Relaxed structures: amorphous SiO2/HfO2 with an oxide layer of 75% Ti and 25% U

Each slab has the added oxide between SiO2 below and HfO2 above. Learned potentials melted, quenched and relaxed it. DFT then relaxed only its middle, for up to 12 steps.

A slab (Hf24O114Si24Ti6U2), relaxed in r2SCAN:
170
Lattice="10.5 0 0 0 10.5 0 0 0 29" pbc="T T F"
O 5.72 2.302 5.148
O 0.426 2.668 5.083
O 3.056 2.138 5.205
O 8.345 2.953 5.236
O 6.562 4.777 5.714
Si 6.883 3.196 5.843
Si 9.728 3.36 5.944
Si 4.426 1.811 5.996
Si 1.737 2.535 6.039
O 4.343 6.039 6.038
O 10.031 4.957 6.069
O 3.531 8.483 6.116
O 1.696 6.511 6.217
O 4.562 0.267 6.372
Si 3.181 6.99 6.618
O 1.871 3.975 6.807
Si 5.746 5.693 6.763
Si 0.891 5.282 6.909
O 1.403 1.349 7.115
Si 4.098 9.515 7.239
O 6.633 6.939 7.251
O 4.299 2.592 7.419
O 6.863 2.815 7.438
O 9.836 2.84 7.498
O 9.449 0.381 7.973
Si 0.095 1.511 8.07
O 5.412 4.876 8.124
O 5.341 8.984 8.128
Si 5.512 3.273 8.238
O 3.284 7.019 8.253
O 7.892 8.933 8.3
O 0.522 5.616 8.447
O 2.936 9.624 8.391
Si 6.588 8.017 8.455
Si 2.699 8.241 9.191
Si 8.615 10.101 9.192
O 1.157 7.899 9.465
O 0.595 1.682 9.598
O 5.525 2.801 9.752
Si 0.448 6.47 9.764
O 6.433 7.265 9.85
O 9.415 6.876 10.102
O 7.553 0.458 10.16
O 9.565 9.466 10.378
O 3.156 1.02 10.599
O 2.572 3.333 10.587
O 3.381 8.384 10.628
Si 1.779 1.892 10.672
Ti 4.208 2.551 10.94
O 1.027 5.738 11.096
Si 9.381 8.083 11.208
Si 6.651 7.157 11.433
O 3.938 5.984 11.591
Si 7.219 1.02 11.677
O 7.774 2.528 11.849
O 6.539 5.59 11.89
Si 3.874 7.577 11.896
O 7.938 7.972 11.894
O 5.525 1.05 11.978
O 1.125 1.653 12.153
O 5.451 7.978 12.156
O 4.722 3.624 12.367
O 10.436 7.668 12.38
Si 5.041 5.173 12.494
Si 0.332 6.065 12.546
O 9.539 5.105 12.754
O 7.779 0.11 12.922
Ti 8.351 3.744 13.121
O 3.136 0.297 13.177
O 3.252 7.942 13.327
Si 4.691 0.673 13.387
Si 1.755 1.068 13.538
O 1.341 5.843 13.782
O 4.994 5.888 13.963
O 5.407 9.882 14.006
O 7.111 4.091 14.331
O 0.578 0.441 14.448
O 4.716 1.96 14.374
O 9.069 2.606 14.394
O 2.142 2.271 14.601
O 7.061 7.998 14.602
Ti 7.276 10.014 14.597
U 4.767 7.765 14.845
Si 1.581 5.142 15.218
O 3.097 4.481 15.291
O 6.813 1.001 15.489
Hf 0.161 2.086 15.576
Ti 3.764 2.815 15.646
O 0.467 4.033 15.559
Hf 7.452 2.792 15.852
O 3.363 8.097 15.909
O 8.486 9.494 16.085
Ti 7.511 7.825 16.39
O 5.797 9.135 16.423
O 5.511 3.431 16.477
O 1.573 6.158 16.485
O 6.024 6.518 16.511
O 3.235 1.085 16.644
O 9.062 1.581 16.74
O 8.818 6.513 16.807
O 0.951 1.826 17.635
O 7.792 3.773 17.736
Hf 5.553 5.045 17.768
O 3.431 3.809 17.902
Hf 8.873 0.009 18.004
O 0.297 9.639 18.064
Hf 5.607 10.152 18.146
U 2.284 0.315 18.202
Hf 2.116 5.43 18.21
Ti 8.964 5.463 18.244
O 7.426 8.821 18.204
O 3.693 9.229 18.182
O 0.192 4.532 18.285
O 4.004 6.263 18.317
O 7.043 1.043 18.508
O 7.173 5.856 18.812
O 4.314 1.138 18.901
O 9.307 1.62 19.439
Hf 7.573 2.784 19.533
Hf 0.332 2.929 19.545
O 9.335 6.878 19.485
O 1.851 7.002 19.472
Hf 3.733 2.885 19.65
O 5.634 3.722 19.746
Hf 3.844 7.811 19.686
Hf 0.265 8.341 19.657
O 2.005 1.665 19.849
Hf 7.252 7.631 19.824
O 5.595 9.32 19.998
O 9.039 4.098 20.119
O 2.099 4.218 20.099
O 9.067 9.449 20.095
O 2.022 9.511 20.083
O 5.478 6.856 20.287
O 0.317 3.043 21.747
O 3.82 3.043 21.744
O 7.327 3.041 21.747
O 0.317 8.295 21.736
O 3.818 8.296 21.737
O 7.322 8.29 21.739
O 0.317 0.322 21.931
O 3.821 0.322 21.933
O 7.32 0.318 21.928
O 0.315 5.569 21.939
O 3.817 5.568 21.94
O 7.32 5.567 21.939
Hf 2.065 4.454 22.23
Hf 5.568 4.456 22.231
Hf 9.067 4.45 22.234
Hf 2.067 9.707 22.217
Hf 5.569 9.704 22.221
Hf 9.068 9.701 22.217
Hf 0.317 1.786 23.326
Hf 3.82 1.79 23.326
Hf 7.321 1.783 23.326
Hf 0.316 7.042 23.323
Hf 3.815 7.043 23.323
Hf 7.318 7.04 23.326
O 2.068 0.64 23.746
O 5.572 0.64 23.749
O 9.066 0.635 23.747
O 2.07 3.081 23.701
O 5.567 3.082 23.701
O 9.069 3.078 23.709
O 2.064 8.335 23.689
O 5.564 8.336 23.695
O 9.068 8.333 23.695
O 2.065 5.893 23.754
O 5.567 5.896 23.753
O 9.066 5.891 23.756

A slab (Hf24O114Si24Ti6U2), relaxed in r2SCAN:
170
Lattice="10.5 0 0 0 10.5 0 0 0 30" pbc="T T F"
O 8.34 2.939 5.462
O 9.342 5.638 5.701
O 2.795 9.296 5.892
O 0.24 7.899 6.026
O 4.373 0.968 6.05
O 0.444 3.66 6.06
Si 9.357 4.074 6.148
O 2.63 5.498 6.166
O 7.881 7.636 6.423
O 5.598 9.187 6.472
O 5.832 3.13 6.59
Si 9.432 7.019 6.569
Si 4.148 9.952 6.598
O 2.979 3.093 6.667
Si 1.805 4.212 6.792
O 5.072 6.774 6.76
Si 1.552 8.604 6.765
Si 4.413 2.364 6.898
Si 7.42 2.819 6.87
Si 6.339 7.835 7.037
Si 3.541 6.37 7.215
O 8.438 3.956 7.546
O 2.469 7.542 7.63
O 0.802 9.751 7.628
O 7.462 1.465 7.803
O 9.897 6.681 8.109
O 1.189 4.68 8.249
O 3.784 10.035 8.19
O 4.423 2.023 8.487
O 3.766 5.393 8.489
O 6.7 7.83 8.614
Si 0.62 0.262 8.868
O 9.77 1.144 8.854
O 1.883 1.278 8.868
Si 3.447 0.871 9.052
Si 0.252 5.694 9.11
Si 8.202 1.289 9.258
Si 4.012 6.032 9.987
O 1.04 6.797 10.05
O 3.416 7.573 10.009
O 1.049 9.545 10.005
O 8.15 2.63 10.197
O 9.724 5.046 10.198
O 5.591 6.133 10.213
Si 6.499 7.478 10.194
Si 1.856 8.146 10.443
O 7.833 0.329 10.546
O 3.67 0.457 10.585
O 7.919 6.945 10.749
O 5.753 8.63 11.056
O 3.504 5.099 11.202
Si 8.748 5.692 11.348
Si 8.126 1.672 11.544
O 4.076 2.639 11.89
O 2.374 8.485 11.946
Si 3.295 1.247 11.986
O 1.728 1.656 12.097
O 7.855 4.561 12.101
Ti 4.176 8.998 12.053
O 9.55 1.567 12.304
Si 3.978 4.148 12.436
O 6.965 2.163 12.541
O 9.587 6.332 12.557
O 3.899 0.139 12.979
Si 0.465 1.244 13.038
Si 6.931 3.707 13.118
O 5.455 4.389 13.081
O 0.679 10.152 13.22
O 4.608 8.149 13.536
O 2.834 4.276 13.553
Si 9.851 6.253 14.134
O 0.412 5.048 14.357
O 0.216 7.576 14.414
O 0.557 1.975 14.489
O 7.532 3.557 14.633
Si 1.991 4.978 14.739
Ti 0.491 9.251 14.747
O 8.55 6.254 15.115
O 2.65 6.388 15.097
O 9.368 9.959 15.082
Hf 3.992 7.72 15.317
O 5.657 6.635 15.666
O 2.193 9.152 15.671
O 2.053 4.068 16.06
Hf 1.136 2.418 16.331
O 7.365 1.236 16.433
Ti 7.238 6.592 16.403
O 2.717 1.223 16.509
U 8.181 2.972 16.587
O 9.835 4.052 16.792
O 7.387 8.375 16.802
Hf 8.543 9.932 16.806
O 9.893 1.367 17.014
O 4.428 4.571 17.011
O 4.282 8.79 17.032
O 7.175 4.692 17.169
Ti 2.74 10.098 17.166
O 10.16 8.563 17.251
O 1.32 10.327 18.433
O 6.321 6.679 18.509
O 1.067 2.91 18.554
U 5.147 4.688 18.616
O 0.969 6.392 18.623
O 6.368 2.646 18.659
O 9.001 6.409 18.666
O 3.802 6.584 18.787
O 8.99 10.142 18.845
O 6.21 10.2 18.799
O 3.926 2.77 18.887
O 8.982 2.94 18.851
Hf 10.286 4.704 18.948
Ti 10.289 7.884 18.857
Hf 5.016 8.329 18.939
O 3.791 10.245 18.877
Hf 10.304 1.242 19.1
Ti 5.139 1.25 19.361
Hf 2.443 2.988 20.244
O 6.434 4.749 20.241
Hf 2.387 6.483 20.19
Hf 7.659 6.572 20.192
O 1.229 8.303 20.173
Hf 7.609 2.958 20.316
Hf 2.359 10.029 20.296
Hf 7.596 9.988 20.301
O 1.219 4.681 20.398
O 6.479 8.259 20.453
O 1.23 1.26 20.573
O 3.724 4.735 20.64
O 9.016 8.183 20.595
O 6.413 1.263 20.734
O 8.978 1.28 20.746
O 8.978 4.747 20.66
O 3.749 8.321 20.668
O 3.793 1.245 20.799
O 2.6 3.005 22.381
O 7.851 3.005 22.371
O 2.601 6.504 22.383
O 7.852 6.504 22.371
O 2.6 10.007 22.382
O 7.851 10.006 22.372
O 5.125 3 22.577
O 10.378 3.002 22.572
O 5.126 6.5 22.575
O 10.379 6.502 22.57
O 5.125 10 22.577
O 10.377 10 22.573
Hf 4.012 1.251 22.869
Hf 9.265 1.251 22.857
Hf 4.012 4.75 22.868
Hf 9.264 4.751 22.856
Hf 4.014 8.25 22.867
Hf 9.265 8.25 22.856
Hf 1.347 3 23.964
Hf 6.602 3 23.958
Hf 1.347 6.5 23.964
Hf 6.601 6.499 23.958
Hf 1.348 10 23.965
Hf 6.602 9.999 23.959
O 2.642 1.254 24.341
O 7.895 1.253 24.329
O 2.642 4.751 24.34
O 7.894 4.753 24.327
O 2.642 8.253 24.338
O 7.894 8.252 24.326
O 5.455 1.25 24.39
O 0.201 1.251 24.384
O 0.2 4.752 24.386
O 5.454 4.75 24.389
O 0.2 8.249 24.386
O 5.454 8.249 24.389

A slab (Hf24O114Si24Ti6U2), relaxed in r2SCAN:
170
Lattice="10.5 0 0 0 10.5 0 0 0 29" pbc="T T F"
O 6.88 1.986 5.097
O 9.453 3.037 5.086
O 0.9 5.006 5.19
O 8.8 5.603 5.311
O 7.811 8.13 5.332
O 8.746 0.333 5.47
O 3.539 5.602 5.488
O 6.226 5.941 5.59
O 4.389 0.881 5.749
Si 8.409 1.913 5.673
Si 9.922 4.499 5.707
O 1.839 7.519 5.701
O 4.967 3.49 5.796
Si 7.684 6.596 5.933
Si 5.539 1.998 6.02
Si 2.026 5.938 5.954
O 10.185 8.838 6.019
O 2.057 10.131 6.001
Si 4.941 5.082 6.106
Si 8.664 9.329 6.08
Si 1.22 8.806 6.443
Si 3.386 0.126 6.791
O 8.416 2.32 7.244
O 10.035 4.465 7.335
O 7.998 6.759 7.548
O 3.985 9.291 7.476
O 5.978 1.661 7.565
O 1.813 5.718 7.555
O 8.048 9.364 7.6
O 4.933 5.23 7.71
O 3.024 1.074 8.034
O 1.68 3.224 8.133
O 1.264 8.725 8.065
Si 0.859 4.606 8.249
O 5.887 7.891 8.259
Si 7.259 2.281 8.359
Si 7.469 8.053 8.4
Si 4.512 8.521 8.778
Si 2.801 2.372 8.915
O 6.724 3.698 9.001
Si 5.213 4.359 9.04
O 4.187 3.139 9.062
O 10.337 10.487 9.17
O 3.569 7.358 9.335
O 7.836 1.265 9.473
Si 0.866 9.246 9.521
O 0.268 4.769 9.756
O 7.967 8.164 9.938
O 4.833 9.551 10.017
Si 9.302 0.879 10.057
O 4.849 5.285 10.323
O 2.337 2.02 10.418
O 2.091 9.866 10.391
O 9.96 2.289 10.486
O 0.412 7.964 10.456
Si 3.925 6.556 10.714
Si 10.277 3.81 10.994
O 9.043 10.317 11.249
Si 8.164 8.958 11.349
O 2.477 6.389 11.409
Si 5.222 9.092 11.526
O 4.89 7.512 11.629
Si 1.129 7.267 11.789
O 6.718 9.544 11.813
Si 2.268 2.67 11.907
O 1.079 3.744 11.967
O 9.097 4.328 11.959
O 3.678 3.321 12.269
Hf 2.423 10.148 12.265
O 0.131 6.321 12.593
O 8.601 8.053 12.602
O 4.37 9.871 12.687
O 1.567 8.508 12.764
O 1.819 1.418 12.873
Ti 9.632 5.146 13.586
O 5.18 5.282 13.564
O 9.33 10.243 13.791
O 7.084 1.508 13.859
Ti 4.313 3.368 14.008
O 4.535 1.596 14.206
O 9.976 3.376 14.336
O 7.982 5.686 14.344
Ti 8.319 8.753 14.312
O 6.46 8.462 14.437
U 8.784 1.494 14.64
Hf 5.589 10.473 14.809
O 2.821 3.772 14.882
U 6.059 6.125 15.036
O 0.358 5.599 15.136
O 0.02 1.272 15.463
O 5.597 3.841 15.508
Hf 1.155 3.078 15.642
O 4.389 6.886 15.674
O 1.304 8.675 15.748
O 7.731 10.261 15.735
O 9.114 7.978 15.757
O 4.199 9.707 15.921
O 2.3 1.326 16.128
O 7.948 2.912 16.228
Ti 0.29 6.873 16.399
Ti 1.136 10.308 16.437
O 5.658 1.355 16.525
Si 6.335 2.831 16.529
O 6.757 5.918 17.062
Hf 3.304 8.066 17.072
Ti 8.541 9.138 17.34
O 1.791 6.8 17.386
Hf 3.788 0.823 17.477
O 0.881 3.256 17.536
O 10.183 10.464 17.525
O 9.936 5.599 17.598
Hf 8.265 4.601 17.902
O 6.971 8.547 17.874
O 2.293 9.863 17.87
O 6.327 3.419 18.031
O 9.803 8.065 18.19
O 4.37 7.175 18.407
O 4.802 10.052 18.552
O 3.71 2.394 18.688
O 8.968 3.2 19.052
Hf 6.126 6.683 19.053
O 8.441 10.15 19.186
Hf 0.334 3.1 19.424
O 8.209 6.003 19.39
Hf 6.444 10.012 19.545
Hf 10.164 6.567 19.613
Hf 10.409 9.986 19.555
Hf 5.206 3.064 19.729
O 0.788 1.234 20.058
O 0.782 4.935 20.095
O 5.848 4.934 20.078
O 6.242 1.442 20.174
O 0.705 8.269 20.201
O 6.338 8.213 20.279
O 4.847 3.086 21.823
O 10.097 3.081 21.815
O 4.847 6.586 21.822
O 10.095 6.584 21.815
O 4.849 10.088 21.823
O 10.098 10.086 21.819
O 2.127 3.087 22.01
O 7.376 3.088 22.017
O 2.127 6.585 22.015
O 7.377 6.589 22.022
O 2.128 10.085 22.014
O 7.378 10.09 22.017
Hf 1.013 1.335 22.296
Hf 6.262 1.339 22.306
Hf 1.014 4.834 22.297
Hf 6.265 4.838 22.307
Hf 1.015 8.335 22.298
Hf 6.265 8.34 22.305
Hf 3.598 3.086 23.406
Hf 8.852 3.086 23.404
Hf 3.601 6.585 23.407
Hf 8.854 6.586 23.406
Hf 3.6 10.085 23.406
Hf 8.852 10.088 23.405
O 2.455 1.338 23.822
O 4.898 1.336 23.782
O 7.707 1.339 23.831
O 10.15 1.337 23.775
O 2.455 4.835 23.827
O 4.899 4.837 23.781
O 7.709 4.837 23.833
O 10.15 4.834 23.772
O 2.456 8.336 23.828
O 4.898 8.335 23.778
O 7.708 8.342 23.832
O 10.15 8.331 23.774

A slab (Hf24O114Si24Ti6U2), relaxed in r2SCAN:
170
Lattice="10.5 0 0 0 10.5 0 0 0 30" pbc="T T F"
O 8.882 0.385 5.338
O 0.942 1.291 5.431
O 3.593 0.827 5.565
O 0.524 9.231 5.561
O 6.196 0.616 5.65
O 0.556 6.672 5.792
Si 10.387 0.167 5.918
O 7.774 2.646 6.131
O 2.601 3.229 6.073
Si 7.65 1.052 6.184
Si 2.325 1.642 6.174
O 9.667 4.363 6.289
O 2.803 8.039 6.297
Si 1.197 8.036 6.413
Si 4.857 0.524 6.549
O 5.389 7.23 6.48
O 7.023 5.058 6.554
Si 8.195 3.984 6.91
O 4.294 5.002 6.885
Si 0.125 5.529 6.859
Si 5.708 5.776 7.142
Si 4.173 8.086 7.157
O 4.696 9.592 7.25
Si 2.924 4.26 7.288
O 10.269 0.291 7.528
O 1.544 5.079 7.519
O 7.701 0.554 7.736
O 2.305 1.253 7.777
O 4.858 1.587 7.806
O 9.619 6.216 7.952
O 0.794 8.129 8.01
O 8.791 8.791 8.432
Si 8.999 10.402 8.438
O 8.339 3.732 8.507
Si 3.509 1.893 8.684
O 3.242 3.494 8.693
O 5.988 5.991 8.729
O 3.883 7.493 8.651
Si 9.894 7.629 8.689
Si 4.931 6.769 9.656
O 8.934 0.392 9.99
O 3.659 1.268 10.139
Si 8.213 3.562 10.113
O 7.161 2.344 10.227
O 10.075 7.542 10.274
O 5.763 7.883 10.425
O 6.326 10.407 10.495
O 4.146 5.848 10.719
Si 7.576 0.903 10.764
O 9.646 3.143 10.822
O 7.587 4.756 10.999
O 1.405 1.807 11.2
O 1.59 6.186 11.219
Si 6.02 9.114 11.373
Si 2.779 0.991 11.469
Si 0.194 6.907 11.613
O 2.514 9.87 11.564
Si 0.268 2.701 11.913
Si 3.056 6.081 11.877
O 9.688 5.816 12.181
O 7.297 8.773 12.336
O 7.764 1.003 12.361
O 4.859 9.237 12.515
O 0.934 3.977 12.646
Ti 8.008 5.426 12.654
O 3.2 7.441 12.716
O 3.581 1.393 12.807
O 0.31 8.016 12.797
Si 3.222 9.048 12.774
O 3.279 4.896 13.01
O 6.41 6.307 13.069
O 10.212 1.826 13.168
O 5.513 3.075 13.716
Ti 8.816 0.905 13.814
Si 1.954 4.329 13.844
O 7.813 4.235 14.011
O 9.196 9.664 14.141
U 6.637 8.213 14.216
Si 9.957 8.232 14.183
O 2.661 9.514 14.191
O 8.661 7.209 14.254
O 5.738 0.083 14.502
Hf 5.609 4.989 14.569
U 4.621 1.661 14.7
O 2.168 2.922 14.661
O 1.496 5.481 14.862
O 5.269 7.099 15.057
O 8.193 1.775 15.248
O 0.529 8.232 15.427
O 4.18 4.16 15.707
O 0.65 0.605 15.831
Ti 8.188 3.484 15.838
Ti 0.928 2.378 15.946
O 10.008 3.54 15.88
O 7.205 8.829 15.934
Ti 2.022 9.837 15.937
O 3.387 0.637 16.022
O 6.84 5.14 16.087
O 5.95 2.252 16.394
Hf 1.655 6.75 16.401
O 3.113 8.149 16.516
O 1.805 2.674 17.501
Hf 3.71 3.789 17.63
O 8.044 3.758 17.724
O 2.746 5.553 17.718
O 7.944 0.401 17.95
O 8.192 7.18 17.935
O 1.857 9.616 17.931
Hf 6.643 5.75 18.032
O 0.551 6.761 18.005
Hf 7.168 8.993 17.987
O 5.584 7.521 18.145
O 5.459 10.179 18.079
Hf 6.077 1.646 18.242
Hf 3.908 8.866 18.282
O 4.049 1.945 18.485
O 5.438 4.209 18.476
O 9.944 9.046 19.128
O 10.242 2.166 19.215
Hf 2.088 1.735 19.436
Hf 8.947 3.656 19.5
Hf 1.787 5.802 19.545
Hf 9.446 7.047 19.538
Hf 9.191 0.365 19.587
O 3.146 7.544 19.614
O 2.737 3.832 19.724
O 10.346 5.076 19.68
O 3.19 10.424 19.728
O 7.45 2.071 19.836
O 7.642 5.485 19.832
Ti 1.384 9.142 19.835
O 7.512 9.19 19.952
O 0.751 0.286 20.311
O 0.772 7.426 20.456
O 5.023 2.038 21.035
O 5.023 5.562 21.025
O 5.041 9.025 21.033
O 8.523 0.39 21.507
O 2.571 1.989 21.514
O 8.481 3.73 21.512
O 8.537 7.264 21.463
Hf 4.08 0.253 21.633
Hf 4.032 3.811 21.55
O 2.575 5.608 21.569
Hf 4.058 7.316 21.621
O 2.551 9.032 21.645
Hf 6.974 2.049 21.878
Hf 6.973 5.553 21.877
Hf 6.974 9.05 21.881
O 6.083 0.3 22.503
O 0.059 2.04 22.534
O 6.085 3.801 22.495
O 0.058 5.546 22.537
O 6.083 7.3 22.504
O 0.057 9.044 22.545
Hf 9.497 3.799 23.237
Hf 9.495 7.299 23.246
Hf 9.495 0.298 23.25
O 3.136 0.296 23.423
O 3.138 3.8 23.422
O 3.14 7.299 23.434
Hf 1.809 2.046 23.47
Hf 1.81 5.547 23.472
Hf 1.81 9.044 23.476
O 8.281 2.048 23.597
O 8.279 5.543 23.593
O 8.279 9.044 23.603
O 0.77 0.299 24.319
O 0.77 3.794 24.31
O 0.769 7.293 24.317

A slab (Hf24O114Si24Ti6U2), relaxed in r2SCAN:
170
Lattice="10.5 0 0 0 10.5 0 0 0 29" pbc="T T F"
O 8.595 2.858 5.064
O 0.786 3.398 5.241
O 10.207 0.818 5.329
O 5.875 2.416 5.386
O 2.65 5.409 5.403
O 3.262 2.797 5.539
O 3.583 8.041 5.613
O 1.741 9.798 5.605
Si 10.053 2.413 5.667
O 4.184 0.282 5.825
Si 2.167 3.931 5.944
Si 7.246 3.088 5.966
O 9.866 8.601 6.023
Si 4.482 1.883 6.07
Si 0.245 10.005 6.139
O 7.181 4.684 6.248
O 5.073 6.066 6.177
Si 3.532 6.531 6.217
O 7.477 7.368 6.214
Si 3.209 9.513 6.2
Si 6.567 6.095 6.751
Si 8.673 8.107 7.047
O 10.048 2.59 7.277
O 7.49 2.323 7.375
O 2.063 4.099 7.578
O 4.572 2.184 7.659
O 2.935 6.519 7.737
O 0.291 10.341 7.729
O 3.147 9.309 7.803
O 8.343 9.506 7.842
Si 8.811 2.454 8.297
O 8.938 7.068 8.316
O 6.499 6.269 8.372
Si 2.335 5.307 8.649
Si 9.527 10.202 8.739
O 8.527 4.104 8.757
Si 8.131 5.729 8.949
O 4.794 0.12 9.237
O 9.04 1.193 9.249
Si 4.719 1.714 9.204
O 0.912 5.694 9.348
Si 3.676 9.476 9.272
O 3.51 5.058 9.726
O 4.468 8.26 9.948
O 6.055 2.178 10.013
O 9.873 9.416 10.092
O 3.428 2.092 10.161
O 2.339 9.752 10.169
O 8.799 5.876 10.438
Si 10.43 5.857 10.652
O 5.534 4.328 11.207
Si 4.203 5.229 11.189
O 0.25 7.285 11.342
Si 5.955 2.825 11.511
Si 10.082 8.732 11.536
O 0.342 4.669 11.649
Si 4.673 8.096 11.555
O 4.939 6.552 11.691
Si 3.244 1.901 11.788
Si 2.315 9.623 11.779
O 2.992 4.973 12.213
O 3.22 8.388 12.25
O 5.832 9.007 12.203
O 1.932 2.684 12.268
O 2.983 0.432 12.382
O 4.711 2.241 12.403
O 7.267 2.635 12.418
O 8.729 8.764 12.391
O 0.791 9.53 12.37
Si 1.595 4.236 12.579
Ti 7.225 8.809 13.397
O 6.855 6.966 13.643
O 7.4 0.274 13.937
Ti 7.324 2.014 14.15
O 1.188 4.492 14.097
O 0.07 0.811 14.492
O 6.402 4.268 14.668
O 3.369 6.353 14.653
O 0.107 8.09 14.685
Si 6.825 5.862 14.809
Ti 0.972 9.646 14.754
O 2.665 9.271 15.137
O 8.405 5.797 15.344
O 7.989 8.755 15.252
O 5.413 9.126 15.275
O 8.638 2.731 15.357
O 5.953 1.731 15.455
O 3.699 3.815 15.528
Hf 2.179 5.156 15.663
Hf 3.848 7.787 15.823
O 5.856 6.361 16.022
Ti 9.941 1.325 16.076
Hf 9.371 7.501 16.08
O 0.125 5.76 16.34
U 5.388 3.426 16.444
O 0.349 2.919 16.466
Ti 9.284 4.326 16.451
O 0.416 10.038 16.532
U 6.662 9.892 16.578
O 8.221 0.554 16.824
O 2.423 6.878 16.928
O 7.679 4.549 17.472
O 4.252 2.406 17.631
O 7.731 7.836 17.598
O 5.532 0.292 17.837
O 4.89 7.965 17.8
O 2.118 4.473 17.895
O 4.941 4.858 17.93
O 10.231 7.923 17.912
Hf 6.285 6.432 18.124
O 10.172 1.181 18.164
O 10.074 4.471 18.264
Hf 1.074 6.31 18.414
Ti 0.914 9.934 18.375
O 2.167 0.793 18.518
Hf 1.027 2.752 18.529
O 2.068 8.622 18.827
Hf 4.037 1.232 19.419
O 7.699 2.622 19.436
Hf 3.678 4.481 19.527
Hf 8.857 8.013 19.492
O 7.789 9.755 19.459
Hf 8.749 0.968 19.606
Hf 8.617 4.345 19.62
O 7.737 6.233 19.596
Hf 3.817 8.016 19.569
O 2.602 6.234 19.73
O 2.544 2.838 19.841
O 5.129 6.392 19.946
O 10.326 9.786 19.945
O 10.312 6.454 20.04
O 4.599 9.841 20.04
O 10.228 2.836 20.092
O 5.039 2.873 20.061
O 3.839 1.077 21.665
O 9.089 1.083 21.659
O 3.835 4.58 21.663
O 9.084 4.582 21.66
O 3.838 8.081 21.666
O 9.087 8.074 21.663
O 1.115 1.076 21.861
O 6.366 1.077 21.852
O 1.113 4.577 21.865
O 6.362 4.577 21.853
O 1.114 8.071 21.864
O 6.364 8.078 21.854
Hf 0 2.826 22.147
Hf 5.249 2.826 22.144
Hf 5.248 6.327 22.142
Hf 0.002 9.824 22.146
Hf 5.248 9.827 22.147
Hf 10.498 6.324 22.152
Hf 7.836 1.077 23.242
Hf 7.833 4.576 23.244
Hf 7.833 8.076 23.245
Hf 2.586 1.074 23.25
Hf 2.587 4.575 23.251
Hf 2.586 8.073 23.253
O 3.879 2.826 23.616
O 9.127 2.829 23.615
O 3.882 6.327 23.619
O 9.127 6.326 23.624
O 3.879 9.829 23.622
O 9.127 9.83 23.613
O 1.437 2.825 23.677
O 6.685 2.827 23.67
O 1.439 6.324 23.683
O 6.686 6.327 23.668
O 1.437 9.823 23.675
O 6.687 9.827 23.671
